Relaxed crystal structures

Y5Tl2Te2 (Cmce), relaxed in r2SCAN:
{"group": "Cmce", "cell": {"a": 15.395, "b": 8.181, "c": 8.185}, "sites": [["Y", "4a", 0, 0, 0], ["Y", "16g", 0.1342, 0.1665, 0.333], ["Tl", "8f", 0, 0.1328, 0.6322], ["Te", "8d", 0.2033, 0, 0]]}

Y5Si2Sb2 (Cmce), relaxed in r2SCAN:
{"group": "Cmce", "cell": {"a": 15.115, "b": 7.877, "c": 7.897}, "sites": [["Y", "4a", 0, 0, 0], ["Y", "16g", 0.126, 0.165, 0.3356], ["Si", "8f", 0, 0.1344, 0.6333], ["Sb", "8d", 0.2048, 0, 0]]}

Y5Rh2Te2 (Cmce), relaxed in r2SCAN:
{"group": "Cmce", "cell": {"a": 15.658, "b": 7.771, "c": 7.741}, "sites": [["Y", "4a", 0, 0, 0], ["Y", "16g", 0.1178, 0.1599, 0.3416], ["Rh", "8f", 0, 0.1394, 0.6381], ["Te", "8d", 0.2089, 0, 0]]}

Y5Ni2Te2 (Cmcm), relaxed in r2SCAN:
{"group": "Cmcm", "cell": {"a": 4.004, "b": 15.06, "c": 14.954}, "sites": [["Y", "4c", 0, 0.1054, 0.25], ["Y", "8f", 0, 0.2406, 0.6286], ["Y", "8f", 0, 0.4603, 0.1241], ["Ni", "4c", 0, 0.3179, 0.25], ["Ni", "4c", 0, 0.9122, 0.25], ["Te", "8f", 0, 0.1161, 0.0404]]}

Y5Si2Te2 (Cmce), relaxed in r2SCAN:
{"group": "Cmce", "cell": {"a": 15.207, "b": 7.841, "c": 7.815}, "sites": [["Y", "4a", 0, 0, 0], ["Y", "16g", 0.1237, 0.1639, 0.3349], ["Si", "8f", 0, 0.1339, 0.6328], ["Te", "8d", 0.2056, 0, 0]]}

Y5Ag2Si2 (Cmce), relaxed in r2SCAN:
{"group": "Cmce", "cell": {"a": 15.699, "b": 7.495, "c": 7.505}, "sites": [["Y", "4a", 0, 0, 0], ["Y", "16g", 0.1318, 0.1806, 0.325], ["Ag", "8d", 0.2123, 0, 0], ["Si", "8f", 0, 0.1187, 0.6201]]}

Y5Ir2Te2 (Cmce), relaxed in r2SCAN:
{"group": "Cmce", "cell": {"a": 15.681, "b": 7.765, "c": 7.749}, "sites": [["Y", "4a", 0, 0, 0], ["Y", "16g", 0.1168, 0.1598, 0.3416], ["Ir", "8f", 0, 0.1393, 0.6382], ["Te", "8d", 0.209, 0, 0]]}

Y5Ga2Sb2 (Cmce), relaxed in r2SCAN:
{"group": "Cmce", "cell": {"a": 15.317, "b": 7.939, "c": 7.945}, "sites": [["Y", "4a", 0, 0, 0], ["Y", "16g", 0.1296, 0.1691, 0.3325], ["Ga", "8f", 0, 0.1244, 0.6236], ["Sb", "8d", 0.2051, 0, 0]]}

Y5Ge2Sb2 (Cmce), relaxed in r2SCAN:
{"group": "Cmce", "cell": {"a": 15.113, "b": 7.946, "c": 7.968}, "sites": [["Y", "4a", 0, 0, 0], ["Y", "16g", 0.1267, 0.1617, 0.3391], ["Ge", "8f", 0, 0.1428, 0.6415], ["Sb", "8d", 0.204, 0, 0]]}
